Relaxed structures from a DFT study of InMe3 adsorbed on fluorinated rutile TiO2(110), with 5.2 terminal F and 5.2 bridging F per nm²

They can include metastable forms and reference structures, such as a clean host or a free molecule. Learned potentials proposed many of the starting structures, and made any amorphous part.

A slab (C3F12H21InO72Ti36), relaxed in r2SCAN+rVV10 with the first 54 atoms held:
145
Lattice="10.9719 0 0 3.3121 10.4601 0 0 0 32" pbc="T T F"
H 0.694 0.504 5
H 3.074 2.247 5
H 5.455 3.991 5
H 7.835 5.734 5
H 10.216 7.477 5
H 12.597 9.221 5
H 6.2 1.511 5.433
O 2.484 1.582 5.391
O 4.865 3.325 5.391
H 8.581 3.255 5.433
H 10.962 4.998 5.433
O 7.245 5.068 5.391
H 2.371 6.741 5.433
O 9.626 6.812 5.391
H 4.751 8.485 5.433
O 12.007 8.555 5.391
H 7.132 10.228 5.433
O 3.415 10.299 5.391
O 6.676 0.872 6.001
O 9.057 2.615 6.001
O 11.438 4.358 6.001
O 2.846 6.102 6.001
O 5.227 7.845 6.001
O 7.608 9.588 6.001
Ti 0 0 7.27
Ti 5.486 0 7.27
O 9.032 0.152 7.27
O 4.321 1.591 7.27
Ti 2.381 1.743 7.27
Ti 7.867 1.743 7.27
O 11.413 1.895 7.27
O 6.701 3.335 7.27
Ti 4.761 3.487 7.27
Ti 10.247 3.487 7.27
O 2.821 3.639 7.27
O 9.082 5.078 7.27
Ti 1.656 5.23 7.27
Ti 7.142 5.23 7.27
O 5.202 5.382 7.27
O 11.463 6.821 7.27
Ti 4.037 6.973 7.27
Ti 9.523 6.973 7.27
O 7.583 7.125 7.27
O 2.871 8.565 7.27
Ti 6.417 8.717 7.27
Ti 11.903 8.717 7.27
O 9.963 8.869 7.27
O 5.252 10.308 7.27
O 6.676 0.872 8.538
O 9.057 2.615 8.538
O 11.438 4.358 8.538
O 2.846 6.102 8.538
O 5.227 7.845 8.538
O 7.608 9.588 8.538
O 2.405 1.735 9.293
O 4.779 3.474 9.291
O 7.161 5.218 9.291
O 9.543 6.963 9.295
O 11.925 8.707 9.293
O 3.333 10.45 9.295
O 8.624 0.726 10.534
Ti 6.693 0.869 10.482
O 4.762 1.003 10.548
O 11.005 2.469 10.533
Ti 3.603 2.616 10.517
Ti 9.079 2.606 10.481
O 7.142 2.747 10.547
O 2.413 4.211 10.535
Ti 11.454 4.355 10.482
O 9.523 4.489 10.547
O 4.793 5.953 10.534
Ti 2.869 6.092 10.482
O 11.905 6.233 10.548
O 7.173 7.698 10.533
Ti 5.244 7.842 10.481
O 3.314 7.976 10.548
O 9.555 9.442 10.535
Ti 7.629 9.578 10.482
O 5.694 9.72 10.546
Ti 1.22 0.871 10.602
Ti 6.026 4.391 10.558
Ti 8.397 6.128 10.59
Ti 10.767 7.862 10.576
Ti 13.137 9.599 10.568
O 0.018 0 11.833
O 2.394 1.74 11.832
O 4.773 3.481 11.835
O 7.154 5.226 11.831
O 9.538 6.97 11.835
O 11.92 8.714 11.831
O 6.7 0.859 12.521
O 9.079 2.605 12.523
O 11.451 4.349 12.522
O 2.864 6.096 12.521
O 5.248 7.835 12.523
O 7.625 9.57 12.521
Ti 5.459 0.05 13.703
Ti 7.849 1.784 13.704
Ti 10.226 3.531 13.711
Ti 12.603 5.278 13.703
Ti 4.011 7.027 13.705
Ti 6.4 8.755 13.71
O 9.035 0.172 13.814
O 4.356 1.551 13.763
O 11.416 1.913 13.819
O 6.737 3.301 13.781
Ti 4.75 3.537 13.767
O 2.82 3.658 13.794
O 9.114 5.042 13.794
O 5.201 5.394 13.807
O 11.497 6.787 13.785
O 7.581 7.138 13.819
O 2.912 8.536 13.786
O 9.963 8.883 13.813
O 5.29 10.275 13.794
Ti 10.965 0.036 13.923
Ti 2.371 1.781 13.866
Ti 7.136 5.261 13.916
Ti 9.512 7.013 13.919
Ti 11.885 8.758 13.902
F 6.689 0.869 15.024
F 9.069 2.61 15.028
F 11.455 4.354 15.025
F 2.864 6.097 15.024
F 5.241 7.834 15.028
F 7.625 9.585 15.025
F 4.773 3.407 15.63
F 2.458 1.73 15.66
F 7.163 5.182 15.678
F 9.563 6.933 15.675
F 11.95 8.677 15.661
F 3.355 10.428 15.681
H 5.58 0.672 17.288
H 2.465 5.033 17.263
H 1.417 3.599 17.449
H 3.882 0.151 17.468
In 4.013 2.85 17.718
C 2.284 4.129 17.842
C 4.663 0.8 17.86
H 6.639 3.621 18.112
H 5.576 5.091 18.154
C 5.751 4.087 18.53
H 4.861 0.559 18.905
H 2.114 4.403 18.883
H 5.692 4.013 19.613

A slab (C3F12H21InO72Ti36), relaxed in r2SCAN+rVV10 with the first 54 atoms held:
145
Lattice="10.9719 0 0 3.3121 10.4601 0 0 0 32" pbc="T T F"
H 0.694 0.504 5
H 3.074 2.247 5
H 5.455 3.991 5
H 7.835 5.734 5
H 10.216 7.477 5
H 12.597 9.221 5
H 6.2 1.511 5.433
O 2.484 1.582 5.391
O 4.865 3.325 5.391
H 8.581 3.255 5.433
H 10.962 4.998 5.433
O 7.245 5.068 5.391
H 2.371 6.741 5.433
O 9.626 6.812 5.391
H 4.751 8.485 5.433
O 12.007 8.555 5.391
H 7.132 10.228 5.433
O 3.415 10.299 5.391
O 6.676 0.872 6.001
O 9.057 2.615 6.001
O 11.438 4.358 6.001
O 2.846 6.102 6.001
O 5.227 7.845 6.001
O 7.608 9.588 6.001
Ti 0 0 7.27
Ti 5.486 0 7.27
O 9.032 0.152 7.27
O 4.321 1.591 7.27
Ti 2.381 1.743 7.27
Ti 7.867 1.743 7.27
O 11.413 1.895 7.27
O 6.701 3.335 7.27
Ti 4.761 3.487 7.27
Ti 10.247 3.487 7.27
O 2.821 3.639 7.27
O 9.082 5.078 7.27
Ti 1.656 5.23 7.27
Ti 7.142 5.23 7.27
O 5.202 5.382 7.27
O 11.463 6.821 7.27
Ti 4.037 6.973 7.27
Ti 9.523 6.973 7.27
O 7.583 7.125 7.27
O 2.871 8.565 7.27
Ti 6.417 8.717 7.27
Ti 11.903 8.717 7.27
O 9.963 8.869 7.27
O 5.252 10.308 7.27
O 6.676 0.872 8.538
O 9.057 2.615 8.538
O 11.438 4.358 8.538
O 2.846 6.102 8.538
O 5.227 7.845 8.538
O 7.608 9.588 8.538
O 2.402 1.734 9.295
O 4.782 3.477 9.293
O 7.164 5.221 9.295
O 9.547 6.966 9.291
O 11.927 8.709 9.291
O 3.33 10.448 9.293
O 8.622 0.723 10.535
Ti 6.688 0.856 10.482
O 4.76 1 10.547
O 11.002 2.466 10.533
Ti 9.065 2.607 10.482
O 7.141 2.744 10.548
O 2.41 4.21 10.534
Ti 11.45 4.342 10.481
O 9.523 4.488 10.546
O 4.791 5.953 10.534
Ti 2.853 6.094 10.482
O 11.903 6.233 10.547
O 7.173 7.697 10.534
Ti 5.24 7.829 10.482
O 3.311 7.975 10.548
O 9.554 9.44 10.534
Ti 7.615 9.578 10.481
Ti 13.105 9.576 10.52
O 5.691 9.717 10.546
Ti 1.207 0.86 10.598
Ti 3.573 2.594 10.571
Ti 5.943 4.33 10.573
Ti 8.312 6.064 10.594
Ti 10.682 7.801 10.555
O 2.395 1.734 11.833
O 4.776 3.479 11.83
O 7.159 5.224 11.834
O 9.542 6.968 11.83
O 11.924 8.712 11.835
O 3.33 10.453 11.831
O 6.691 0.858 12.521
O 9.079 2.608 12.521
O 11.456 4.342 12.523
O 2.867 6.081 12.521
O 5.254 7.828 12.522
O 7.625 9.572 12.523
Ti 7.93 1.672 13.703
Ti 10.301 3.426 13.71
Ti 1.718 5.155 13.706
Ti 4.097 6.905 13.703
Ti 6.475 8.651 13.711
Ti 8.85 10.399 13.704
O 9.033 0.171 13.768
O 4.354 1.55 13.808
O 11.412 1.908 13.798
O 6.738 3.299 13.806
O 2.817 3.647 13.792
O 9.121 5.044 13.813
O 5.204 5.395 13.791
O 11.501 6.788 13.801
O 7.588 7.14 13.8
O 2.911 8.525 13.786
Ti 11.949 8.646 13.767
O 9.966 8.882 13.788
O 5.285 10.269 13.812
Ti 2.425 1.688 13.923
Ti 4.817 3.426 13.902
Ti 7.19 5.17 13.919
Ti 9.566 6.922 13.917
Ti 3.359 10.401 13.861
F 6.697 0.856 15.024
F 9.074 2.6 15.024
F 11.458 4.35 15.028
F 2.864 6.088 15.024
F 5.244 7.831 15.025
F 7.63 9.574 15.028
F 11.941 8.767 15.631
F 2.38 1.748 15.682
F 4.758 3.498 15.661
F 7.144 5.243 15.675
F 9.545 6.993 15.679
F 14.248 10.448 15.658
H 3.327 7.177 17.245
H 7.814 1.034 17.282
H 9.505 1.579 17.464
H 4.355 8.62 17.459
In 12.722 9.338 17.71
C 3.491 8.075 17.837
C 8.732 0.918 17.855
H 11.181 7.082 18.147
H 10.107 8.543 18.128
C 11.001 8.08 18.534
H 8.532 1.154 18.899
H 3.653 7.791 18.877
H 11.074 8.148 19.616

A slab (C3F12H21InO72Ti36), relaxed in r2SCAN+rVV10 with the first 54 atoms held:
145
Lattice="10.9719 0 0 3.3121 10.4601 0 0 0 32" pbc="T T F"
H 0.694 0.504 5
H 3.074 2.247 5
H 5.455 3.991 5
H 7.835 5.734 5
H 10.216 7.477 5
H 12.597 9.221 5
H 6.2 1.511 5.433
O 2.484 1.582 5.391
O 4.865 3.325 5.391
H 8.581 3.255 5.433
H 10.962 4.998 5.433
O 7.245 5.068 5.391
H 2.371 6.741 5.433
O 9.626 6.812 5.391
H 4.751 8.485 5.433
O 12.007 8.555 5.391
H 7.132 10.228 5.433
O 3.415 10.299 5.391
O 6.676 0.872 6.001
O 9.057 2.615 6.001
O 11.438 4.358 6.001
O 2.846 6.102 6.001
O 5.227 7.845 6.001
O 7.608 9.588 6.001
Ti 0 0 7.27
Ti 5.486 0 7.27
O 9.032 0.152 7.27
O 4.321 1.591 7.27
Ti 2.381 1.743 7.27
Ti 7.867 1.743 7.27
O 11.413 1.895 7.27
O 6.701 3.335 7.27
Ti 4.761 3.487 7.27
Ti 10.247 3.487 7.27
O 2.821 3.639 7.27
O 9.082 5.078 7.27
Ti 1.656 5.23 7.27
Ti 7.142 5.23 7.27
O 5.202 5.382 7.27
O 11.463 6.821 7.27
Ti 4.037 6.973 7.27
Ti 9.523 6.973 7.27
O 7.583 7.125 7.27
O 2.871 8.565 7.27
Ti 6.417 8.717 7.27
Ti 11.903 8.717 7.27
O 9.963 8.869 7.27
O 5.252 10.308 7.27
O 6.676 0.872 8.538
O 9.057 2.615 8.538
O 11.438 4.358 8.538
O 2.846 6.102 8.538
O 5.227 7.845 8.538
O 7.608 9.588 8.538
O 2.405 1.735 9.291
O 4.779 3.474 9.292
O 7.163 5.22 9.295
O 9.544 6.963 9.293
O 11.925 8.707 9.295
O 3.337 10.452 9.291
O 8.623 0.723 10.533
Ti 6.69 0.855 10.481
O 4.761 1.001 10.548
O 11.004 2.466 10.534
Ti 3.588 2.605 10.521
Ti 9.065 2.604 10.481
O 7.141 2.743 10.546
O 2.412 4.209 10.535
Ti 11.451 4.342 10.482
O 9.522 4.487 10.547
O 4.792 5.952 10.533
Ti 2.854 6.093 10.482
O 11.903 6.23 10.548
O 7.172 7.696 10.534
Ti 5.24 7.828 10.481
O 3.313 7.974 10.547
O 9.553 9.439 10.534
Ti 7.615 9.58 10.482
O 5.693 9.719 10.547
Ti 1.165 0.83 10.553
Ti 5.973 4.35 10.597
Ti 8.339 6.083 10.572
Ti 10.709 7.82 10.572
Ti 13.079 9.553 10.596
O 2.401 1.737 11.835
O 4.779 3.479 11.83
O 7.157 5.22 11.833
O 9.538 6.965 11.829
O 11.921 8.71 11.834
O 3.332 10.454 11.829
O 6.704 0.854 12.521
O 9.076 2.598 12.523
O 11.454 4.343 12.521
O 2.869 6.093 12.522
O 5.247 7.827 12.523
O 7.63 9.566 12.521
Ti 7.925 1.676 13.711
Ti 10.301 3.424 13.705
Ti 1.72 5.157 13.703
Ti 4.091 6.912 13.71
Ti 6.48 8.64 13.706
Ti 8.859 10.391 13.702
O 9.038 0.166 13.799
O 4.362 1.55 13.784
Ti 2.43 1.672 13.766
O 11.416 1.907 13.789
O 6.736 3.295 13.811
O 2.823 3.656 13.77
O 9.117 5.035 13.807
O 5.202 5.392 13.799
O 11.501 6.785 13.806
O 7.58 7.132 13.792
O 2.912 8.529 13.813
O 9.967 8.88 13.79
O 5.291 10.273 13.799
Ti 4.81 3.427 13.862
Ti 7.188 5.174 13.923
Ti 9.58 6.912 13.901
Ti 11.953 8.656 13.919
Ti 3.357 10.408 13.916
F 6.694 0.856 15.024
F 9.08 2.6 15.028
F 11.459 4.342 15.024
F 2.864 6.085 15.025
F 5.248 7.835 15.028
F 7.626 9.574 15.024
F 2.423 1.785 15.631
F 0.024 0.018 15.678
F 4.728 3.471 15.658
F 7.142 5.232 15.681
F 9.52 6.984 15.66
F 11.907 8.728 15.675
H 4.818 0.189 17.245
H 1.587 4.467 17.295
H 5.828 1.648 17.446
H 3.271 5.034 17.466
In 3.214 2.333 17.712
C 4.974 1.093 17.831
C 2.51 4.363 17.863
H 1.725 0.039 18.128
H 0.62 1.478 18.152
C 1.531 1.027 18.536
H 5.144 0.817 18.871
H 2.313 4.599 18.908
H 1.618 1.075 19.618

A slab (C3F12H21InO72Ti36), relaxed in r2SCAN+rVV10 with the first 54 atoms held:
145
Lattice="10.9719 0 0 3.3121 10.4601 0 0 0 32" pbc="T T F"
H 0.694 0.504 5
H 3.074 2.247 5
H 5.455 3.991 5
H 7.835 5.734 5
H 10.216 7.477 5
H 12.597 9.221 5
H 6.2 1.511 5.433
O 2.484 1.582 5.391
O 4.865 3.325 5.391
H 8.581 3.255 5.433
H 10.962 4.998 5.433
O 7.245 5.068 5.391
H 2.371 6.741 5.433
O 9.626 6.812 5.391
H 4.751 8.485 5.433
O 12.007 8.555 5.391
H 7.132 10.228 5.433
O 3.415 10.299 5.391
O 6.676 0.872 6.001
O 9.057 2.615 6.001
O 11.438 4.358 6.001
O 2.846 6.102 6.001
O 5.227 7.845 6.001
O 7.608 9.588 6.001
Ti 0 0 7.27
Ti 5.486 0 7.27
O 9.032 0.152 7.27
O 4.321 1.591 7.27
Ti 2.381 1.743 7.27
Ti 7.867 1.743 7.27
O 11.413 1.895 7.27
O 6.701 3.335 7.27
Ti 4.761 3.487 7.27
Ti 10.247 3.487 7.27
O 2.821 3.639 7.27
O 9.082 5.078 7.27
Ti 1.656 5.23 7.27
Ti 7.142 5.23 7.27
O 5.202 5.382 7.27
O 11.463 6.821 7.27
Ti 4.037 6.973 7.27
Ti 9.523 6.973 7.27
O 7.583 7.125 7.27
O 2.871 8.565 7.27
Ti 6.417 8.717 7.27
Ti 11.903 8.717 7.27
O 9.963 8.869 7.27
O 5.252 10.308 7.27
O 6.676 0.872 8.538
O 9.057 2.615 8.538
O 11.438 4.358 8.538
O 2.846 6.102 8.538
O 5.227 7.845 8.538
O 7.608 9.588 8.538
O 2.399 1.731 9.294
O 4.787 3.48 9.294
O 7.163 5.22 9.292
O 9.542 6.962 9.291
O 11.921 8.704 9.294
O 3.334 10.451 9.294
O 8.622 0.725 10.534
Ti 1.238 0.883 10.548
Ti 6.697 0.861 10.481
O 4.763 1.004 10.546
O 11.003 2.468 10.536
Ti 9.073 2.611 10.482
O 7.143 2.747 10.548
O 2.414 4.212 10.533
Ti 11.46 4.348 10.482
Ti 5.974 4.352 10.525
O 9.523 4.49 10.548
O 4.795 5.955 10.534
Ti 2.861 6.099 10.481
Ti 8.396 6.125 10.547
O 11.904 6.233 10.547
O 7.174 7.697 10.534
Ti 5.248 7.833 10.482
O 3.312 7.976 10.547
O 9.554 9.441 10.534
Ti 7.624 9.585 10.481
O 5.694 9.719 10.548
Ti 3.605 2.619 10.623
Ti 10.781 7.873 10.574
Ti 13.15 9.608 10.594
O 2.399 1.742 11.833
O 4.778 3.485 11.832
O 7.158 5.228 11.836
O 9.534 6.968 11.832
O 11.917 8.714 11.835
O 3.325 10.455 11.832
O 6.693 0.858 12.523
O 9.075 2.598 12.522
O 11.464 4.346 12.521
O 2.863 6.09 12.523
O 5.24 7.836 12.522
O 7.627 9.584 12.522
Ti 5.463 0.046 13.712
Ti 7.85 1.779 13.704
Ti 10.221 3.54 13.704
Ti 12.612 5.267 13.709
Ti 4.007 7.026 13.707
Ti 6.396 8.762 13.702
O 9.026 0.166 13.815
O 4.36 1.56 13.794
O 11.414 1.91 13.813
O 6.736 3.302 13.784
O 2.824 3.656 13.82
O 9.123 5.041 13.764
Ti 7.112 5.265 13.767
O 5.204 5.397 13.808
O 11.496 6.786 13.792
O 7.579 7.144 13.792
O 2.902 8.527 13.788
O 9.96 8.88 13.818
O 5.288 10.276 13.786
Ti 10.957 0.042 13.904
Ti 2.361 1.776 13.919
Ti 4.752 3.515 13.921
Ti 9.507 7.008 13.863
Ti 11.887 8.745 13.922
F 6.691 0.868 15.029
F 9.07 2.612 15.025
F 11.449 4.352 15.025
F 2.865 6.096 15.028
F 5.241 7.838 15.024
F 7.621 9.581 15.025
F 7.226 5.215 15.631
F 2.423 1.705 15.675
F 4.813 3.463 15.682
F 9.526 6.904 15.658
F 11.935 8.676 15.681
F 3.35 10.414 15.663
H 6.417 7.957 17.244
H 9.554 3.614 17.29
H 8.107 8.494 17.45
H 10.592 5.055 17.471
In 7.992 5.794 17.712
C 7.325 7.84 17.833
C 9.725 4.524 17.862
H 6.425 3.556 18.134
H 5.368 5.03 18.143
C 6.261 4.552 18.535
H 9.888 4.261 18.907
H 7.108 8.085 18.872
H 6.343 4.605 19.617

A slab (C3F12H21InO72Ti36), relaxed in r2SCAN+rVV10 with the first 54 atoms held:
145
Lattice="10.9719 0 0 3.3121 10.4601 0 0 0 32" pbc="T T F"
H 0.694 0.504 5
H 3.074 2.247 5
H 5.455 3.991 5
H 7.835 5.734 5
H 10.216 7.477 5
H 12.597 9.221 5
H 6.2 1.511 5.433
O 2.484 1.582 5.391
O 4.865 3.325 5.391
H 8.581 3.255 5.433
H 10.962 4.998 5.433
O 7.245 5.068 5.391
H 2.371 6.741 5.433
O 9.626 6.812 5.391
H 4.751 8.485 5.433
O 12.007 8.555 5.391
H 7.132 10.228 5.433
O 3.415 10.299 5.391
O 6.676 0.872 6.001
O 9.057 2.615 6.001
O 11.438 4.358 6.001
O 2.846 6.102 6.001
O 5.227 7.845 6.001
O 7.608 9.588 6.001
Ti 0 0 7.27
Ti 5.486 0 7.27
O 9.032 0.152 7.27
O 4.321 1.591 7.27
Ti 2.381 1.743 7.27
Ti 7.867 1.743 7.27
O 11.413 1.895 7.27
O 6.701 3.335 7.27
Ti 4.761 3.487 7.27
Ti 10.247 3.487 7.27
O 2.821 3.639 7.27
O 9.082 5.078 7.27
Ti 1.656 5.23 7.27
Ti 7.142 5.23 7.27
O 5.202 5.382 7.27
O 11.463 6.821 7.27
Ti 4.037 6.973 7.27
Ti 9.523 6.973 7.27
O 7.583 7.125 7.27
O 2.871 8.565 7.27
Ti 6.417 8.717 7.27
Ti 11.903 8.717 7.27
O 9.963 8.869 7.27
O 5.252 10.308 7.27
O 6.676 0.872 8.538
O 9.057 2.615 8.538
O 11.438 4.358 8.538
O 2.846 6.102 8.538
O 5.227 7.845 8.538
O 7.608 9.588 8.538
O 2.395 1.739 9.314
O 4.781 3.481 9.307
O 7.158 5.223 9.305
O 9.541 6.968 9.305
O 11.919 8.709 9.309
O 3.328 10.457 9.314
O 8.621 0.725 10.546
Ti 1.205 0.87 10.534
Ti 6.686 0.858 10.476
Ti 9.06 2.608 10.46
O 7.133 2.75 10.544
O 2.409 4.212 10.546
Ti 5.9 4.298 10.54
Ti 11.452 4.36 10.46
O 9.516 4.497 10.538
O 4.798 5.952 10.548
Ti 2.865 6.094 10.476
Ti 8.352 6.094 10.461
O 11.899 6.241 10.544
O 7.176 7.691 10.547
Ti 5.24 7.84 10.481
Ti 10.804 7.889 10.543
O 9.552 9.433 10.547
Ti 7.618 9.58 10.48
O 4.757 1.007 10.554
O 10.998 2.472 10.559
O 3.307 7.98 10.554
O 5.689 9.723 10.552
Ti 3.554 2.584 10.652
Ti 13.145 9.607 10.651
O 4.774 3.491 11.848
O 11.91 8.714 11.85
O 2.393 1.741 11.854
O 7.187 5.216 11.857
O 9.533 6.938 11.862
O 3.325 10.457 11.855
O 6.684 0.866 12.534
O 9.038 2.623 12.516
O 11.449 4.388 12.517
O 2.857 6.103 12.534
O 5.233 7.843 12.528
O 7.621 9.589 12.529
Ti 10.303 3.424 13.596
Ti 5.466 0.013 13.728
Ti 7.841 1.732 13.727
Ti 7.095 5.245 13.694
Ti 1.688 5.256 13.73
Ti 4.041 7.005 13.727
Ti 9.537 7.031 13.7
Ti 6.42 8.725 13.727
O 9.019 0.19 13.834
O 4.348 1.57 13.838
O 11.399 1.927 13.796
O 6.719 3.307 13.822
O 2.801 3.673 13.831
O 5.201 5.413 13.836
O 11.489 6.803 13.836
O 7.577 7.14 13.815
O 2.895 8.541 13.836
O 9.948 8.888 13.84
O 5.282 10.283 13.826
Ti 2.401 1.74 13.943
Ti 3.319 10.449 13.943
Ti 4.762 3.494 13.972
O 9.125 5.038 14.004
Ti 11.908 8.728 13.977
F 6.684 0.875 15.059
F 9.083 2.666 15.064
F 11.396 4.354 15.065
F 2.856 6.104 15.061
F 5.241 7.846 15.055
F 7.616 9.581 15.056
F 0.01 0.033 15.706
F 2.354 1.762 15.706
F 4.769 3.499 15.733
F 7.181 5.164 15.706
F 9.54 6.938 15.724
F 11.912 8.721 15.737
In 9.174 4.963 16.263
H 7.364 7.375 17.202
H 5.316 5.884 17.295
H 10.623 3.262 17.664
H 4.926 7.517 17.832
C 9.89 3.995 17.993
C 5.513 6.628 18.067
C 6.996 6.965 18.145
H 7.587 6.074 18.393
H 9.053 3.507 18.486
H 10.346 4.733 18.647
H 7.207 7.702 18.922
H 5.149 6.23 19.016

A slab (C3F12H21InO72Ti36), relaxed in r2SCAN+rVV10 with the first 54 atoms held:
145
Lattice="10.9719 0 0 3.3121 10.4601 0 0 0 32" pbc="T T F"
H 0.694 0.504 5
H 3.074 2.247 5
H 5.455 3.991 5
H 7.835 5.734 5
H 10.216 7.477 5
H 12.597 9.221 5
H 6.2 1.511 5.433
O 2.484 1.582 5.391
O 4.865 3.325 5.391
H 8.581 3.255 5.433
H 10.962 4.998 5.433
O 7.245 5.068 5.391
H 2.371 6.741 5.433
O 9.626 6.812 5.391
H 4.751 8.485 5.433
O 12.007 8.555 5.391
H 7.132 10.228 5.433
O 3.415 10.299 5.391
O 6.676 0.872 6.001
O 9.057 2.615 6.001
O 11.438 4.358 6.001
O 2.846 6.102 6.001
O 5.227 7.845 6.001
O 7.608 9.588 6.001
Ti 0 0 7.27
Ti 5.486 0 7.27
O 9.032 0.152 7.27
O 4.321 1.591 7.27
Ti 2.381 1.743 7.27
Ti 7.867 1.743 7.27
O 11.413 1.895 7.27
O 6.701 3.335 7.27
Ti 4.761 3.487 7.27
Ti 10.247 3.487 7.27
O 2.821 3.639 7.27
O 9.082 5.078 7.27
Ti 1.656 5.23 7.27
Ti 7.142 5.23 7.27
O 5.202 5.382 7.27
O 11.463 6.821 7.27
Ti 4.037 6.973 7.27
Ti 9.523 6.973 7.27
O 7.583 7.125 7.27
O 2.871 8.565 7.27
Ti 6.417 8.717 7.27
Ti 11.903 8.717 7.27
O 9.963 8.869 7.27
O 5.252 10.308 7.27
O 6.676 0.872 8.538
O 9.057 2.615 8.538
O 11.438 4.358 8.538
O 2.846 6.102 8.538
O 5.227 7.845 8.538
O 7.608 9.588 8.538
O 2.4 1.733 9.305
O 4.785 3.48 9.302
O 7.165 5.222 9.3
O 9.541 6.962 9.3
O 11.92 8.704 9.303
O 3.333 10.451 9.304
O 8.621 0.723 10.538
Ti 1.214 0.866 10.544
Ti 6.689 0.862 10.47
O 11.002 2.467 10.539
Ti 9.07 2.605 10.472
O 2.412 4.211 10.537
Ti 5.931 4.322 10.541
Ti 11.453 4.348 10.472
O 4.794 5.954 10.537
Ti 2.859 6.094 10.471
Ti 8.363 6.1 10.505
O 7.174 7.695 10.538
Ti 5.242 7.833 10.472
O 9.553 9.438 10.537
Ti 7.623 9.579 10.472
O 4.76 1.004 10.55
Ti 3.572 2.595 10.628
O 7.141 2.749 10.55
O 9.52 4.492 10.551
O 11.9 6.234 10.55
Ti 10.78 7.872 10.559
O 3.31 7.976 10.551
Ti 13.136 9.599 10.619
O 5.692 9.719 10.552
O 2.397 1.741 11.843
O 4.778 3.486 11.839
O 7.158 5.23 11.843
O 9.532 6.967 11.845
O 11.914 8.712 11.841
O 3.324 10.455 11.842
O 6.693 0.859 12.525
O 9.074 2.596 12.523
O 11.463 4.347 12.524
O 2.863 6.09 12.525
O 5.239 7.835 12.523
O 7.626 9.584 12.524
Ti 5.467 0.04 13.711
Ti 7.867 1.752 13.703
Ti 10.228 3.527 13.7
Ti 7.125 5.245 13.741
Ti 12.626 5.247 13.709
Ti 4.017 7.009 13.706
Ti 6.407 8.746 13.698
O 9.025 0.165 13.822
O 4.36 1.562 13.806
O 11.413 1.909 13.82
O 6.735 3.305 13.801
O 2.824 3.658 13.825
O 9.119 5.039 13.775
O 5.205 5.395 13.816
O 11.495 6.79 13.805
Ti 9.517 7.008 13.768
O 7.58 7.144 13.795
O 2.9 8.527 13.804
O 9.962 8.878 13.821
O 5.285 10.277 13.8
Ti 10.97 0.028 13.919
Ti 2.365 1.767 13.924
Ti 4.768 3.506 13.934
Ti 11.898 8.724 13.943
F 6.691 0.865 15.036
F 9.07 2.611 15.031
F 11.447 4.351 15.032
F 2.865 6.093 15.036
F 5.244 7.834 15.031
F 7.622 9.577 15.031
F 2.419 1.716 15.686
F 4.802 3.471 15.702
F 7.218 5.233 15.653
F 9.513 6.905 15.658
F 11.924 8.688 15.705
F 3.339 10.425 15.681
H 9.429 3.601 17.247
H 6.351 7.858 17.221
In 8.322 6.043 17.402
H 7.889 8.69 17.533
H 10.7 4.804 17.553
C 9.698 4.479 17.831
C 7.265 7.843 17.812
H 6.569 3.647 17.931
H 5.487 5.153 17.937
C 6.255 4.561 18.413
H 9.674 4.229 18.89
H 7.011 7.905 18.869
H 6.464 4.708 19.464
